Relaxed structures from a DFT study of an O vacancy holding one H in amorphous InGaZnO4 of low density (4.75 g/cm³)

They can include metastable forms and reference structures, such as a clean host or a free molecule. Learned potentials proposed many of the starting structures, and made any amorphous part.

A periodic cell (Ga24HIn24O95Zn24, charge -1), relaxed in HSE06:
168
Lattice="13.9184 0 0 0 13.9184 0 0 0 13.9184" pbc="T T T"
O 4.142 0.546 0.039
O 6.371 2.214 0.124
O 12.05 11.569 0.197
Ga 10.273 10.813 0.281
In 13.753 4.302 0.438
O 9.624 12.622 0.447
O 0.584 0.264 0.635
O 13.075 8.72 0.648
O 5.882 11.838 0.594
In 0.735 9.958 0.842
In 6.036 0.133 0.988
O 11.444 0.755 0.959
O 9.037 2.806 1.008
O 6.616 5.207 1.131
O 10.47 7.034 1.302
In 7.154 10.432 1.299
Ga 13.17 1.035 1.628
O 12.865 2.865 1.618
Zn 7.296 3.413 1.589
O 4.668 7.827 1.67
O 13.663 5.714 1.896
O 7.509 8.498 1.854
Zn 9.747 13.84 1.946
In 10.792 2.797 2.018
O 10.313 10.048 2.009
O 2.454 12.369 1.974
Zn 12.14 11.303 2.104
O 7.725 0.337 2.334
Zn 11.866 6.098 2.329
O 1.939 8.964 2.282
In 6.423 6.801 2.425
In 9.428 8.094 2.703
O 13.905 10.862 2.696
Ga 3.656 8.802 2.823
O 7.961 11.489 2.916
O 10.868 12.462 3.02
O 5.32 13.275 2.976
O 10.923 4.516 3.136
Ga 3.885 12.178 3.094
O 13.427 0.355 3.283
In 1.346 6.06 3.304
O 4.601 10.428 3.253
O 10.268 1.303 3.458
O 7.333 3.284 3.521
In 0.85 12.673 3.531
O 8.389 6.314 3.582
Ga 9.665 11.057 3.597
Ga 7.047 12.938 3.556
Zn 0.769 9.429 3.796
O 5.549 5.849 4.035
O 11.146 7.007 4.071
In 8.355 1.65 4.184
Ga 9.958 5.538 4.269
O 9.191 9.336 4.312
In 11.755 13.623 4.524
O 3.745 8.356 4.631
O 2.745 12.549 4.554
O 0.439 7.743 4.824
In 7.175 4.822 4.882
Ga 5.211 9.817 4.969
O 7.627 13.802 5.034
Zn 12.415 7.939 5.098
O 13.396 12.439 5.104
O 6.401 8.41 5.332
O 10.163 11.582 5.328
O 6.801 10.934 5.394
O 1.444 10.214 5.505
Ga 7.935 9.412 5.637
O 9.184 4.778 5.755
In 5.026 6.842 5.78
Ga 2.781 11.427 6.007
O 12.158 9.486 6.106
O 10.772 0.386 6.193
O 7.732 2.301 6.171
In 2.072 8.292 6.209
Zn 13.515 10.935 6.238
O 4.367 10.605 6.372
Ga 10.637 10.319 6.628
O 6.373 5.518 6.705
Zn 9.577 12.859 6.692
In 6.934 0.544 6.957
Ga 6.277 11.622 7.039
O 5.256 13.174 6.963
O 3.543 7.18 7.134
O 9.037 9.492 7.09
In 8.878 3.516 7.361
O 7.899 12.672 7.589
O 2.349 12.076 7.659
Zn 11.283 1.067 7.848
O 10.63 11.577 8.035
O 13.674 11.187 8.101
Zn 3.764 13.243 8.071
O 1.893 9.041 8.176
O 10.233 2.509 8.422
O 6.67 10.472 8.423
Zn 6.456 5.408 8.61
Zn 8.689 10.788 8.629
Ga 1.406 10.743 8.665
O 6.254 1.211 8.777
Zn 3.528 8.21 8.909
Zn 12.333 12.214 8.995
O 7.747 3.813 9.08
O 12.351 0.297 9.173
O 5.106 4.164 9.398
Ga 6.285 2.807 9.647
O 3.61 0.031 9.81
O 4.174 9.768 10.006
Ga 5.832 10.491 10.033
O 7.19 6.55 10.065
O 4.424 6.942 10.112
Zn 5.653 0.039 10.193
O 0.595 2.179 10.295
Zn 9.85 2.961 10.273
O 9.38 10.175 10.35
Zn 2.368 1.372 10.443
Ga 12.774 1.499 10.484
O 9.947 5.008 10.491
O 1.69 11.081 10.455
O 11.799 3.006 10.811
In 3.934 5.001 10.846
O 12.504 11.317 10.758
O 6.033 12.173 10.773
O 1.969 5.652 10.968
Ga 5.896 7.548 10.976
Zn 2.699 12.642 10.958
Ga 8.425 5.736 11.133
O 6.64 9.222 11.183
Ga 10.806 10.978 11.177
O 5.921 1.845 11.28
O 3.097 2.944 11.302
In 1.102 3.836 11.45
In 11.702 4.965 11.586
Zn 3.116 10.056 11.639
Zn 0.166 10.727 11.683
O 8.931 2.121 11.836
O 10.161 12.606 11.759
O 13.91 8.689 11.852
In 8.615 9.095 11.93
O 1.91 0.186 12.088
O 12.849 0.627 12.144
O 7.629 4.588 12.349
O 13.588 5.071 12.392
O 11.571 7.019 12.354
In 1.286 7.127 12.368
O 8.798 7.106 12.443
Ga 7.337 1.609 12.507
O 3.666 11.819 12.459
O 10.798 9.686 12.656
Zn 5.547 12.169 12.652
O 4.666 4.429 12.777
O 5.708 7.003 12.755
O 2.843 8.538 12.765
Zn 8.512 12.555 12.783
Ga 0.536 1.082 12.923
In 4.428 2.339 12.884
Ga 12.38 8.559 12.906
O 7.048 13.742 12.931
Zn 9.196 3.536 13.175
In 11.466 13.379 13.236
O 0.944 2.848 13.314
Ga 6.21 5.285 13.29
O 1.124 11.298 13.327
O 10.676 4.73 13.431
Ga 10.222 6.532 13.521
O 8.414 10.476 13.498
Zn 4.252 7.809 13.741
H 1.611 6.214 13.862
In 2.462 12.939 13.887

A periodic cell (Ga24HIn24O95Zn24, charge +1), relaxed in r2SCAN:
168
Lattice="13.9184 0 0 0 13.9184 0 0 0 13.9184" pbc="T T T"
O 4.176 0.567 0.06
O 6.424 2.195 0.122
In 13.163 4.18 0.164
Ga 10.304 10.759 0.403
O 12.149 11.612 0.436
O 9.678 12.549 0.482
O 0.49 0.192 0.638
O 13.125 8.846 0.639
O 5.855 11.81 0.571
In 0.184 10.688 0.72
In 6.061 0.13 0.982
O 11.378 0.72 0.976
O 9.073 2.815 0.992
O 6.688 5.176 1.161
O 10.447 6.976 1.28
In 7.069 10.367 1.321
O 13.34 5.724 1.483
In 0.555 7.447 1.524
Ga 13.111 1.055 1.608
Zn 7.326 3.381 1.576
O 12.768 2.866 1.686
O 4.683 7.774 1.748
O 7.483 8.432 1.816
O 2.403 12.373 1.919
Zn 9.718 13.824 1.958
In 10.731 2.78 2.148
O 1.971 9.093 2.053
O 10.335 10.054 2.142
O 7.753 0.306 2.337
Zn 11.954 11.374 2.441
Zn 11.769 5.992 2.46
In 6.424 6.719 2.52
In 9.381 8.028 2.701
O 13.819 11.076 2.74
Ga 3.586 8.721 2.853
O 5.267 13.259 2.93
O 7.805 11.425 2.996
Ga 3.84 12.142 3.023
O 10.658 12.51 3.209
O 13.359 0.463 3.304
O 10.847 4.473 3.289
O 4.537 10.382 3.32
O 7.37 3.218 3.485
O 13.824 7.897 3.526
In 0.815 12.845 3.543
Ga 6.984 12.965 3.541
O 10.268 1.281 3.552
O 8.285 6.287 3.63
Zn 0.818 9.56 3.658
Ga 9.493 11.036 3.722
O 10.943 7.017 4.012
O 5.504 5.666 4.059
In 8.351 1.615 4.255
O 9.094 9.278 4.321
Ga 9.834 5.536 4.354
O 3.512 7.992 4.536
O 2.719 12.616 4.494
Zn 12.313 8.159 4.614
In 11.718 13.76 4.572
In 7.102 4.625 4.966
Ga 5.309 9.959 5.003
O 13.356 12.525 5.135
O 7.453 13.827 5.054
O 6.318 8.403 5.2
O 1.33 10.172 5.438
O 9.923 11.489 5.475
O 6.846 10.874 5.623
In 5.025 6.764 5.734
Ga 7.913 9.248 5.701
O 9.119 4.776 5.842
O 12.149 9.496 5.898
Ga 2.639 11.498 5.911
O 7.621 2.425 6.166
O 4.01 10.31 6.217
Zn 13.447 10.951 6.182
O 10.705 0.37 6.266
In 2.572 8.621 6.32
Ga 10.613 10.171 6.577
O 6.371 5.486 6.739
In 6.797 0.656 6.942
Zn 9.663 12.794 6.9
O 5.31 12.973 7.04
O 9.105 9.175 7.094
Ga 6.689 11.753 7.246
O 3.829 7.296 7.293
In 8.846 3.534 7.45
O 2.292 12.103 7.588
O 7.974 13.003 7.716
Zn 11.252 1.04 7.907
O 13.633 11.112 8.065
O 10.614 11.352 8.087
Zn 3.808 13.092 8.122
O 1.973 9.061 8.26
O 10.173 2.445 8.475
O 6.971 10.448 8.508
Zn 6.43 5.43 8.617
Ga 1.395 10.757 8.611
O 6.011 1.305 8.717
Zn 8.93 10.281 8.74
Zn 3.63 8.248 9.021
Zn 12.324 12.143 9.004
O 12.338 0.212 9.171
O 7.709 3.828 9.17
O 5.075 4.244 9.453
Ga 6.216 2.843 9.673
O 3.618 0.011 9.801
O 4.345 9.886 9.911
O 7.192 6.54 10.076
Ga 6.034 10.528 10.072
Zn 5.654 0.051 10.157
O 0.63 2.127 10.228
Zn 9.901 2.855 10.327
Zn 2.421 1.392 10.41
Ga 12.813 1.444 10.447
O 9.948 4.941 10.401
O 4.372 7.071 10.372
O 1.768 11.093 10.384
O 9.558 9.87 10.468
O 11.864 2.978 10.797
O 12.542 11.275 10.771
O 6.185 12.23 10.755
In 3.961 5.05 10.952
Ga 5.974 7.568 11.034
Zn 2.625 12.708 10.957
O 2.009 5.647 11.119
Ga 8.42 5.631 11.084
Ga 10.865 10.89 11.235
O 5.977 1.819 11.286
In 11.748 5.038 11.347
O 6.726 9.238 11.267
O 3.111 2.94 11.358
In 1.097 3.787 11.422
Zn 3.31 10.205 11.49
Zn 0.256 10.622 11.529
O 10.16 12.493 11.786
O 9.047 2.025 11.883
O 0.037 8.685 11.852
O 1.938 0.246 12.11
O 12.822 0.505 12.08
In 8.67 8.964 12.097
O 13.604 5.171 12.224
O 11.591 7.027 12.319
O 7.719 4.476 12.356
O 3.759 11.922 12.379
Ga 7.407 1.59 12.512
O 8.855 6.944 12.455
In 1.181 6.96 12.563
Zn 5.639 12.215 12.618
O 4.75 4.44 12.829
O 5.886 6.994 12.814
O 10.891 9.704 12.807
Zn 8.521 12.455 12.827
Ga 0.469 1.004 12.91
In 4.488 2.348 12.895
Ga 12.421 8.549 12.861
O 3.159 8.832 12.9
O 7.119 13.719 12.972
O 1.244 11.369 13.123
O 0.612 2.807 13.221
Zn 9.358 3.473 13.164
In 11.443 13.352 13.246
Ga 6.334 5.24 13.319
O 10.936 4.624 13.365
Ga 10.313 6.427 13.518
H 2.661 9.295 13.594
O 8.451 10.413 13.588
Zn 4.515 7.811 13.81
In 2.581 12.998 13.852

A periodic cell (Ga24HIn24O95Zn24, charge +1), relaxed in HSE06:
168
Lattice="13.9184 0 0 0 13.9184 0 0 0 13.9184" pbc="T T T"
O 4.187 0.571 0.041
O 6.433 2.187 0.103
In 13.171 4.195 0.174
Ga 10.318 10.757 0.406
O 12.146 11.621 0.446
O 9.686 12.541 0.499
O 13.145 8.855 0.621
O 5.907 11.801 0.554
O 0.483 0.221 0.655
In 0.163 10.703 0.701
In 6.065 0.124 0.956
O 11.381 0.707 1.002
O 9.084 2.863 1.024
O 6.654 5.176 1.158
O 10.448 6.968 1.298
In 7.112 10.371 1.319
O 13.35 5.72 1.502
In 0.547 7.448 1.519
Ga 13.106 1.075 1.626
Zn 7.314 3.389 1.582
O 12.734 2.876 1.674
O 4.692 7.774 1.758
O 7.486 8.436 1.822
O 2.408 12.394 1.906
Zn 9.724 13.813 1.98
O 1.978 9.052 2.062
O 10.336 10.06 2.148
In 10.721 2.791 2.189
O 7.741 0.304 2.317
Zn 11.773 5.987 2.484
In 6.425 6.717 2.508
Zn 11.955 11.372 2.454
In 9.375 8.019 2.706
O 13.834 11.087 2.716
Ga 3.59 8.703 2.866
O 5.258 13.244 2.892
O 7.809 11.433 2.995
Ga 3.83 12.137 3.018
O 10.668 12.507 3.242
O 13.373 0.484 3.32
O 10.859 4.47 3.332
O 4.514 10.378 3.34
O 7.332 3.218 3.498
O 13.805 7.896 3.516
In 0.814 12.853 3.528
Ga 6.968 12.969 3.515
O 10.241 1.289 3.572
O 8.285 6.275 3.612
Zn 0.81 9.555 3.637
Ga 9.487 11.029 3.729
O 10.928 7.018 4.034
O 5.51 5.691 4.058
In 8.312 1.613 4.235
O 9.062 9.271 4.307
Ga 9.828 5.54 4.366
O 3.502 7.979 4.545
O 2.704 12.606 4.481
Zn 12.322 8.125 4.649
In 11.74 13.767 4.572
In 7.088 4.641 4.958
Ga 5.3 9.954 5.016
O 7.396 13.847 5.024
O 13.358 12.504 5.099
O 6.302 8.403 5.238
O 1.327 10.151 5.426
O 9.897 11.451 5.486
O 6.834 10.863 5.633
In 5.012 6.76 5.738
Ga 7.905 9.245 5.705
O 9.088 4.794 5.845
O 12.144 9.482 5.914
Ga 2.62 11.482 5.892
O 7.647 2.396 6.163
O 3.989 10.303 6.21
Zn 13.444 10.942 6.176
O 10.784 0.326 6.29
In 2.567 8.616 6.318
Ga 10.606 10.148 6.586
O 6.341 5.469 6.729
In 6.792 0.652 6.928
Zn 9.696 12.779 6.904
O 9.101 9.149 7.092
O 5.319 12.974 7.061
Ga 6.702 11.762 7.243
O 3.799 7.277 7.278
In 8.848 3.525 7.425
O 2.286 12.1 7.562
O 7.986 13.018 7.675
Zn 11.3 1.098 7.896
O 13.645 11.134 8.054
O 10.615 11.331 8.086
Zn 3.778 13.123 8.087
O 1.97 9.064 8.249
O 10.213 2.501 8.446
O 6.984 10.471 8.514
Zn 6.436 5.411 8.615
Ga 1.399 10.76 8.6
O 5.998 1.295 8.696
Zn 8.94 10.254 8.745
Zn 3.619 8.221 9.016
Zn 12.335 12.155 9.001
O 7.704 3.798 9.13
O 12.347 0.234 9.18
O 5.072 4.227 9.451
Ga 6.211 2.828 9.648
O 3.591 0.012 9.784
O 4.36 9.837 9.936
Zn 5.631 0.046 10.138
O 7.201 6.531 10.079
Ga 6.033 10.515 10.065
O 0.622 2.144 10.247
Zn 9.897 2.883 10.306
Zn 2.411 1.401 10.411
O 9.954 4.97 10.412
O 4.389 7.033 10.35
O 1.779 11.095 10.371
Ga 12.808 1.454 10.467
O 9.568 9.885 10.485
O 6.15 12.218 10.743
O 11.855 2.987 10.794
O 12.544 11.273 10.759
In 3.96 5.032 10.941
Ga 5.974 7.557 11.025
Zn 2.618 12.715 10.965
O 2.017 5.63 11.143
Ga 8.44 5.667 11.108
O 6.742 9.222 11.248
O 5.978 1.816 11.268
Ga 10.877 10.899 11.25
O 3.109 2.934 11.375
In 1.103 3.785 11.442
In 11.747 5.032 11.356
Zn 3.31 10.207 11.496
Zn 0.264 10.617 11.509
O 0.045 8.68 11.839
O 10.187 12.501 11.816
O 9.034 2.056 11.874
O 1.923 0.248 12.121
O 12.814 0.529 12.107
In 8.671 8.978 12.089
O 13.599 5.156 12.22
O 11.611 7.023 12.334
O 7.741 4.517 12.376
O 3.746 11.928 12.388
Ga 7.404 1.587 12.489
O 8.885 6.979 12.462
In 1.167 6.946 12.565
Zn 5.631 12.207 12.611
O 4.765 4.429 12.804
O 5.877 6.994 12.805
Ga 12.434 8.552 12.848
O 10.918 9.715 12.81
Zn 8.541 12.468 12.846
Ga 0.467 1.019 12.927
In 4.503 2.348 12.887
O 3.17 8.837 12.91
O 7.125 13.719 12.953
O 1.225 11.388 13.123
O 0.609 2.821 13.237
Zn 9.359 3.478 13.18
Ga 6.33 5.245 13.313
In 11.453 13.36 13.273
O 10.941 4.638 13.365
Ga 10.333 6.438 13.529
H 2.657 9.278 13.599
O 8.476 10.402 13.588
Zn 4.513 7.805 13.82
In 2.581 13.007 13.848

A periodic cell (Ga24HIn24O95Zn24, charge +1), relaxed in r2SCAN:
168
Lattice="13.9184 0 0 0 13.9184 0 0 0 13.9184" pbc="T T T"
O 12.063 11.556 0.032
O 6.472 2.11 0.236
In 13.1 4.211 0.171
O 4.196 0.563 0.261
Ga 10.3 10.77 0.259
O 9.627 12.572 0.419
O 13.469 8.894 0.47
O 5.897 11.757 0.63
O 0.629 0.24 0.728
In 1.286 10.226 0.73
O 11.475 0.689 0.95
O 9.074 2.747 0.998
In 6.121 0.031 1.104
O 6.756 5.164 1.243
O 10.534 6.92 1.321
In 7.204 10.347 1.29
Ga 13.177 1.073 1.645
Zn 7.347 3.353 1.61
O 13.339 5.679 1.628
O 2.716 11.803 1.567
O 12.753 2.886 1.729
O 4.554 7.536 1.701
In 0.007 7.563 1.94
O 7.414 8.419 1.907
O 10.262 9.906 1.92
Zn 12.364 11.524 1.882
Zn 9.736 13.695 1.956
In 10.726 2.615 2.147
O 1.851 8.788 2.256
O 7.756 0.179 2.475
Zn 11.638 5.744 2.522
O 0.192 11.091 2.481
In 6.381 6.677 2.588
In 9.357 7.979 2.667
Ga 3.593 8.54 2.851
Ga 3.959 11.932 2.867
O 10.987 12.329 2.927
O 8.029 11.365 2.952
O 5.364 13.057 3.06
O 4.582 10.182 3.178
O 13.335 0.428 3.342
O 10.672 4.3 3.335
O 10.229 1.075 3.495
O 7.318 3.138 3.52
Ga 9.787 10.958 3.518
O 8.272 6.322 3.587
In 0.752 12.811 3.59
Ga 7.074 12.73 3.722
O 13.481 8.182 3.822
Zn 0.659 9.717 3.8
O 10.92 6.834 4.081
In 8.325 1.516 4.22
O 5.504 5.669 4.205
O 9.34 9.273 4.341
O 2.718 12.521 4.252
Ga 9.687 5.444 4.37
O 3.758 8.124 4.64
In 11.64 13.527 4.566
Zn 11.881 8.189 4.894
Ga 5.261 9.779 4.882
In 6.939 4.412 5.092
O 13.327 12.357 5.1
O 7.655 13.699 5.171
O 6.455 8.403 5.279
O 10.151 11.684 5.27
O 6.743 10.968 5.361
O 1.417 10.237 5.477
Ga 7.982 9.431 5.571
Ga 2.725 11.614 5.846
O 8.964 4.716 5.867
In 5.159 6.786 5.922
O 10.675 0.454 6.198
O 7.526 2.354 6.182
O 12.063 9.51 6.165
O 4.136 10.464 6.164
Zn 13.478 10.862 6.264
In 2.702 8.758 6.388
Ga 10.602 10.464 6.654
Zn 9.476 12.942 6.678
O 6.301 5.331 6.883
O 5.212 13.086 6.914
In 6.842 0.547 7.011
O 8.979 9.655 7.075
Ga 6.349 11.628 7.082
O 3.873 7.398 7.383
In 8.758 3.477 7.489
O 2.343 12.264 7.499
O 7.864 12.652 7.689
Zn 11.265 1.053 7.857
O 10.609 11.723 8.033
O 13.67 11.293 8.078
Zn 3.789 13.322 8.106
O 2.026 9.295 8.225
O 6.569 10.409 8.42
O 10.05 2.332 8.493
Ga 1.43 10.964 8.621
Zn 8.632 10.861 8.666
O 6.185 1.184 8.834
Zn 6.365 5.363 8.775
Zn 12.328 12.351 8.934
O 12.481 0.401 9.099
Zn 3.438 8.204 9.198
O 7.706 3.777 9.258
O 5.047 4.109 9.569
O 3.659 0.135 9.82
Ga 6.246 2.756 9.774
H 1.811 7.57 9.87
Ga 5.838 10.46 10.093
O 7.183 6.511 10.15
O 0.689 2.306 10.348
Zn 9.854 2.852 10.335
O 4.418 6.905 10.33
O 4.183 9.735 10.258
O 9.406 10.155 10.289
Zn 5.692 13.909 10.284
O 9.956 4.973 10.408
O 1.721 11.275 10.4
Zn 2.442 1.496 10.471
Ga 12.885 1.564 10.455
O 12.464 11.496 10.697
O 11.802 2.993 10.784
O 6.177 12.139 10.795
Zn 2.698 12.792 10.961
Ga 8.462 5.678 11.143
Ga 5.933 7.548 11.077
Ga 10.796 11.03 11.099
In 4.071 4.98 11.151
O 6.719 9.199 11.199
In 11.761 5.038 11.342
O 5.985 1.762 11.39
O 3.166 2.953 11.526
In 1.521 7.563 11.617
Zn 0.129 10.977 11.584
In 1.217 3.864 11.7
O 13.885 8.962 11.663
O 10.077 12.624 11.688
Zn 3.104 10.265 11.788
O 9.033 2.051 11.936
In 8.708 9.035 11.892
O 2.282 5.658 11.957
O 1.98 0.333 12.139
O 12.875 0.565 12.072
O 13.585 5.138 12.219
O 8.938 7.045 12.432
O 11.724 7.066 12.383
O 3.789 11.998 12.397
O 7.786 4.573 12.46
Ga 7.435 1.544 12.61
O 10.851 9.691 12.589
Zn 5.672 12.137 12.679
Ga 12.481 8.679 12.784
Zn 8.483 12.435 12.755
O 5.751 6.998 12.866
Ga 0.489 1.026 12.968
In 4.546 2.296 13.05
O 4.887 4.349 12.977
O 2.728 8.727 13.021
O 7.081 13.679 13.015
O 1.218 11.495 13.105
In 11.396 13.412 13.142
Zn 9.363 3.514 13.209
O 0.61 2.81 13.394
O 10.944 4.67 13.382
Ga 6.379 5.308 13.416
Ga 10.386 6.512 13.509
O 8.443 10.421 13.461
Zn 4.206 7.74 13.746
In 2.605 13.077 13.852

A periodic cell (Ga24HIn24O95Zn24, charge +1), relaxed in HSE06:
168
Lattice="13.9184 0 0 0 13.9184 0 0 0 13.9184" pbc="T T T"
O 4.202 0.564 0.125
O 6.455 2.141 0.136
In 13.16 4.194 0.171
O 12.113 11.556 0.273
Ga 10.335 10.759 0.355
O 9.655 12.55 0.497
O 13.45 8.863 0.581
O 5.942 11.781 0.561
O 0.608 0.263 0.766
In 0.984 10.436 0.858
In 6.094 0.074 0.982
O 11.452 0.691 1.019
O 9.071 2.796 1.002
O 6.702 5.181 1.183
O 10.525 6.971 1.324
In 7.176 10.369 1.303
Zn 7.318 3.378 1.567
O 13.39 5.699 1.587
O 2.582 11.914 1.649
Ga 13.165 1.091 1.672
O 12.738 2.897 1.705
O 4.592 7.676 1.68
In 0.223 7.507 1.935
O 7.459 8.442 1.863
Zn 9.735 13.755 1.983
In 10.715 2.682 2.146
O 10.34 9.999 2.081
O 1.867 8.903 2.189
Zn 12.132 11.411 2.176
O 7.726 0.257 2.354
Zn 11.687 5.829 2.489
In 6.394 6.715 2.507
In 9.373 8.011 2.693
O 0.047 11.101 2.661
Ga 3.586 8.597 2.866
Ga 3.866 11.99 2.914
O 5.272 13.126 2.923
O 7.898 11.402 2.993
O 10.818 12.423 3.129
O 10.742 4.368 3.313
O 4.534 10.252 3.289
O 13.335 0.489 3.385
O 10.189 1.199 3.546
O 7.281 3.206 3.486
O 8.277 6.315 3.562
Ga 6.992 12.886 3.557
Ga 9.622 11.002 3.662
In 0.704 12.842 3.675
Zn 0.683 9.65 3.824
O 13.676 8.004 3.853
O 5.499 5.713 4.095
O 10.929 6.9 4.062
In 8.261 1.589 4.189
Ga 9.732 5.485 4.339
O 9.186 9.266 4.34
O 2.669 12.559 4.322
O 3.483 7.948 4.565
In 11.646 13.69 4.59
Zn 12.074 8.095 4.89
In 6.982 4.549 5.01
Ga 5.327 9.941 4.971
O 7.409 13.825 5.037
O 6.335 8.41 5.248
O 13.263 12.462 5.171
O 9.98 11.561 5.425
O 1.336 10.265 5.494
O 6.835 10.902 5.568
Ga 7.934 9.293 5.665
O 8.991 4.783 5.833
In 5.023 6.779 5.794
Ga 2.67 11.579 5.875
O 7.565 2.414 6.136
O 12.105 9.492 6.093
O 4.025 10.379 6.14
O 10.745 0.395 6.297
In 2.606 8.7 6.317
Zn 13.43 10.93 6.288
Ga 10.576 10.284 6.633
O 6.276 5.423 6.777
In 6.757 0.652 6.915
Zn 9.632 12.861 6.89
O 5.264 13.003 6.982
O 9.062 9.293 7.102
Ga 6.622 11.761 7.205
O 3.802 7.354 7.304
In 8.798 3.512 7.418
O 2.303 12.245 7.515
O 7.921 12.994 7.673
Zn 11.324 1.147 7.9
O 13.651 11.281 8.115
O 10.564 11.468 8.107
Zn 3.79 13.258 8.089
O 2.002 9.264 8.167
O 10.186 2.522 8.429
O 6.879 10.482 8.491
Ga 1.417 10.917 8.614
O 6.001 1.269 8.707
Zn 6.397 5.407 8.674
Zn 8.854 10.384 8.761
Zn 12.298 12.269 9.027
O 7.695 3.779 9.147
Zn 3.509 8.22 9.082
O 12.389 0.331 9.192
O 5.054 4.183 9.482
Ga 6.211 2.8 9.668
H 1.755 7.589 9.73
O 3.614 0.066 9.809
O 7.207 6.526 10.112
O 4.3 9.784 10.06
Ga 5.959 10.49 10.069
Zn 5.66 0.036 10.177
O 0.646 2.232 10.344
Zn 9.869 2.891 10.294
O 4.425 6.949 10.311
Zn 2.408 1.435 10.448
O 9.97 4.995 10.42
O 9.562 9.93 10.45
O 1.768 11.171 10.397
Ga 12.842 1.507 10.523
O 6.148 12.193 10.741
O 11.797 2.969 10.816
O 12.508 11.396 10.763
In 4.043 4.992 11.043
Ga 5.955 7.556 11.044
Zn 2.689 12.728 10.972
Ga 8.466 5.692 11.13
O 6.752 9.211 11.222
O 5.995 1.792 11.289
Ga 10.879 10.905 11.256
O 3.162 2.923 11.436
In 11.754 5.01 11.373
In 1.587 7.548 11.47
In 1.194 3.806 11.637
Zn 0.21 10.862 11.589
O 2.219 5.597 11.737
Zn 3.25 10.173 11.66
O 0.006 8.878 11.757
O 10.175 12.512 11.81
O 9.027 2.074 11.879
In 8.689 8.987 12.042
O 1.961 0.28 12.138
O 12.865 0.558 12.16
O 13.574 5.062 12.222
O 7.775 4.561 12.412
O 11.733 7.026 12.413
O 3.782 11.912 12.399
Ga 7.421 1.569 12.514
O 8.944 7.005 12.469
Zn 5.669 12.161 12.616
O 5.818 7.01 12.831
O 2.881 8.611 12.764
O 10.929 9.653 12.769
Zn 8.545 12.474 12.828
In 4.54 2.32 12.945
O 4.856 4.375 12.874
Ga 12.529 8.593 12.879
O 7.115 13.702 12.949
Ga 0.514 1.013 13.003
O 1.165 11.535 13.149
Zn 9.36 3.499 13.186
Ga 6.363 5.295 13.347
In 11.481 13.338 13.263
O 0.674 2.803 13.386
O 10.944 4.653 13.41
Ga 10.393 6.479 13.535
O 8.494 10.4 13.55
Zn 4.272 7.768 13.718
In 2.628 13.035 13.829
